Relaxed structures from a DFT study of an N dangling bond (backed by two Si and one Ga) near the interface of Si3N4 on the polar faces of GaN

They can include metastable forms and reference structures, such as a clean host or a free molecule. Learned potentials proposed many of the starting structures, and made any amorphous part.

A reaction's end (Ga75H23N146Si50), relaxed in HSE06:
294
Lattice="11.4786 0 0 -0.4415 11.4701 0 -0.2932 -0.2245 23.9293" pbc="T T T"
H 7.258 10.303 0.025
N 10.162 1.23 0.45
N 0.029 6.628 0.54
N 9.182 4.403 0.685
N 6.995 1.965 0.819
N 3.838 2.714 0.837
N 0.762 3.566 0.835
N 6.131 4.981 0.759
N 2.167 8.858 0.84
N 10.54 9.637 0.794
N 4.305 11.088 0.779
N 1.687 0.433 0.865
N 3.056 5.778 0.885
N 8.307 7.358 0.93
N 5.266 8.08 0.901
N 7.421 10.403 1.014
Ga 8.741 2.499 1.255
Ga 9.234 10.973 1.325
Ga 6.531 0.27 1.45
Ga 0.405 1.682 1.363
Ga 5.691 3.174 1.408
Ga 10.951 4.875 1.414
Ga 4.754 6.262 1.415
Ga 1.78 7.031 1.367
Ga 10.136 7.84 1.353
Ga 0.842 10.183 1.399
Ga 3.378 0.902 1.456
Ga 2.582 4.083 1.465
Ga 7.846 5.562 1.455
Ga 3.918 9.339 1.497
Ga 7.001 8.616 1.563
N 0.359 1.745 3.342
N 8.803 2.508 3.273
N 10.971 4.836 3.337
N 10.11 7.85 3.316
N 9.225 10.941 3.304
N 6.537 0.197 3.405
N 3.48 0.951 3.408
N 5.657 3.265 3.37
N 2.572 4.004 3.41
N 7.879 5.553 3.377
N 4.819 6.321 3.386
N 1.694 7.094 3.355
N 3.912 9.368 3.417
N 0.818 10.126 3.371
N 7.007 8.615 3.467
Ga 1.687 0.455 3.989
Ga 10.097 1.241 3.996
Ga 7.017 2 3.954
Ga 3.905 2.738 4.029
Ga 0.805 3.513 4
Ga 9.215 4.272 3.981
Ga 6.107 5.034 4.019
Ga 3.027 5.81 3.979
Ga -0.048 6.604 4.019
Ga 8.356 7.337 4.017
Ga 2.125 8.865 4.027
Ga 10.535 9.649 3.982
Ga 7.461 10.43 4.009
Ga 5.233 8.087 4.059
Ga 4.348 11.161 4.06
N 7.016 1.993 5.927
N 9.222 4.28 5.933
N 3.027 5.812 5.947
N 10.537 9.652 5.943
N 1.695 0.462 5.966
N 10.102 1.228 5.96
N 3.909 2.749 5.98
N 0.815 3.514 5.957
N 6.122 5.04 5.961
N -0.06 6.587 5.966
N 8.35 7.349 5.958
N 5.232 8.102 5.993
N 2.135 8.881 5.976
N 7.463 10.418 5.96
N 4.35 11.165 6.005
Ga 6.57 0.215 6.595
Ga 3.452 0.972 6.623
Ga 0.389 1.736 6.629
Ga 8.771 2.498 6.584
Ga 5.683 3.25 6.586
Ga 2.583 4.031 6.597
Ga 10.986 4.793 6.592
Ga 7.892 5.558 6.563
Ga 4.79 6.306 6.598
Ga 1.718 7.091 6.597
Ga 10.109 7.882 6.604
Ga 7.01 8.629 6.577
Ga 3.901 9.375 6.615
Ga 0.817 10.158 6.628
Ga 9.224 10.916 6.612
N 8.772 2.503 8.537
N 5.681 3.247 8.536
N 11.002 4.796 8.544
N 7.892 5.573 8.499
N 4.796 6.298 8.546
N 1.724 7.098 8.541
N 7.004 8.633 8.521
N 6.565 0.203 8.555
N 3.457 0.978 8.584
N 0.403 1.731 8.607
N 2.585 4.029 8.556
N 10.117 7.911 8.554
N 3.899 9.364 8.555
N 0.827 10.159 8.607
N 9.226 10.915 8.571
Ga 9.214 4.307 9.128
Ga -0.047 6.607 9.142
Ga 8.341 7.361 9.123
Ga 5.242 8.09 9.144
Ga 10.096 1.232 9.198
Ga 7.005 1.989 9.184
Ga 3.913 2.77 9.204
Ga 0.844 3.522 9.242
Ga 6.139 5.028 9.152
Ga 3.022 5.809 9.199
Ga 2.143 8.866 9.233
Ga 7.456 10.401 9.186
Ga 4.338 11.15 9.162
Ga 1.723 0.45 9.298
Ga 10.551 9.685 9.288
N 8.349 7.384 11.038
N 10.079 1.244 11.138
N 7.006 1.974 11.149
N 9.208 4.344 11.051
N 6.156 5.001 11.097
N 3.015 5.811 11.143
N -0.054 6.639 11.062
N 5.249 8.057 11.082
N 4.306 11.105 11.094
N 3.92 2.79 11.163
N 0.84 3.534 11.238
N 2.151 8.839 11.197
N 7.446 10.393 11.153
N 1.755 0.433 11.312
N 10.555 9.747 11.322
Ga 6.507 0.164 11.7
Ga 8.787 2.568 11.698
Ga 10.967 4.87 11.655
Ga 7.882 5.629 11.715
Ga 4.808 6.257 11.706
Ga 10.093 7.897 11.738
Ga 7.002 8.59 11.714
Ga 3.548 0.999 11.806
Ga 5.697 3.245 11.788
Ga 1.68 7.047 11.823
Ga 3.938 9.29 11.761
Ga 0.363 1.723 11.859
Ga 2.612 4.067 11.926
Ga 9.131 11.008 11.88
Ga 0.911 10.088 12.02
H 0.207 1.525 13.398
H 3.627 11.018 13.428
N 6.12 -0.006 13.521
H 4.077 1.412 13.456
N 8.95 2.945 13.548
H 2.916 10.799 13.54
N 10.79 5.181 13.588
N 8.084 5.764 13.631
N 5.019 6.079 13.598
N 9.99 7.8 13.632
N 6.971 8.257 13.598
N 1.398 7.057 13.744
N 2.956 4.256 13.8
N 4.032 8.62 13.762
N 9.013 -0.002 13.943
N 5.625 3.189 13.859
H -0.022 4.519 14.009
N 1.433 9.696 14.001
H 6.58 3.454 14.113
Si 9.152 4.562 14.078
Si 8.393 7.403 14.154
Si 5.485 7.58 14.2
H 4.246 9.533 14.179
Si -0.23 6.812 14.267
Si 4.561 4.633 14.355
Si 5.527 1.35 14.492
H 0.448 2.641 14.468
Si 2.35 8.272 14.502
H 9.3 10.974 14.5
Si 6.937 11.196 14.626
Si 8.813 1.718 14.717
N 0.553 3.382 15.163
N 7.221 1.382 15.26
Si 2.175 3.898 15.271
Si 0.845 10.546 15.287
N 1.512 0.758 15.502
N 9.203 4.316 15.744
N 10.633 10.635 15.712
N 3.356 2.718 15.841
N 4.637 0.44 15.878
N 10.089 1.829 15.911
N 5.681 7.634 15.911
N 8.457 7.847 15.859
N 6.57 10.167 15.917
N -0.4 6.774 16.017
N 4.69 4.812 16.089
Si 10.609 3.449 16.173
N 2.784 8.017 16.188
Si -0.115 0.794 16.289
Si 3.013 1.152 16.273
H 9.038 5.101 16.359
N 1.941 5.239 16.407
Si 7.024 8.583 16.434
Si 9.794 7.572 16.902
Si 4.365 7.915 16.907
N 1.256 9.999 16.92
Si 5.251 10.859 16.901
H 6.379 2.011 17.04
Si 4.52 3.317 16.976
Si 3.438 5.376 17.207
Si 0.484 5.738 17.157
Si -0.392 10.193 17.329
N 4.227 9.567 17.518
N 11.059 4.202 17.616
Si 2.494 9.146 17.608
N 5.669 2.324 17.707
H 6.802 6.042 17.846
N 2.577 1.34 17.919
N -0.154 0.315 18.018
N 10.279 8.9 17.953
N 9.392 6.42 18.093
N 4.058 6.681 18.105
N 7.072 8.76 18.15
N 6.83 0.104 18.167
N 3.491 3.983 18.201
H 2.033 0.599 18.335
N 0.596 6.737 18.589
H 8.724 2.138 18.697
Si 7.921 5.983 18.8
Si 2.666 2.711 18.936
Si 7.355 10.351 18.875
Si 5.891 1.262 19.144
N 9.638 2.202 19.132
Si 10.054 3.881 19.053
N 8.349 4.419 19.342
N 2.105 8.831 19.343
Si 10.353 0.679 19.431
Si 10.56 6.503 19.378
N 8.965 10.665 19.505
Si 6.494 8.115 19.715
Si 10.093 9.285 19.651
Si 4.27 6.265 19.824
Si 1.596 7.251 19.94
N 4.971 -0.082 19.954
N 1.296 3.017 19.968
N 3.809 2.276 20.119
N 10.925 4.968 20.078
N 5.42 4.891 20.178
N 7.49 6.851 20.249
N 2.557 5.847 20.271
N 9.889 7.76 20.326
N 4.888 7.914 20.269
N 6.632 9.743 20.316
N 6.389 2.468 20.355
Si 7.104 4.032 20.436
N 2.133 0.306 20.507
Si 1.121 4.645 20.612
N -0.035 9.879 20.592
Si 1.712 10.05 20.581
Si 3.768 0.717 20.801
Si 4.889 3.35 20.752
Si 4.776 9.729 20.801
N 10.986 0.925 21.145
Si 1.127 1.59 21.055
H -0.389 10.696 21.103
Si 8.682 7.359 21.472
H 0.146 8.211 21.5
N 0.691 7.351 21.551
N 3.135 9.878 21.673
Si 7.256 10.081 21.913
N 8.368 0.267 22.16
N 7.359 4.288 22.174
N 0.768 4.82 22.321
N 8.191 8.73 22.323
N 4.514 3.621 22.412
N 9.538 6.015 22.364
N 5.527 10.137 22.401
H 7.565 0.809 22.496
N 4.069 0.928 22.476
Si 9.804 1.248 22.51
N 1.672 2.293 22.539
N 10.117 3.022 22.529
H 5.485 6.107 22.559
Si -0.174 6.225 22.643
Si 8.965 4.385 22.838
Si 5.782 4.71 22.936
Si 3.424 2.396 23.044
Si 0.375 3.343 23.043
Si 4.051 10.82 22.957
H 1.93 8.638 23.75
H 10.181 9.398 23.705
H 5.014 7.913 23.813
H 7.965 7.296 23.851
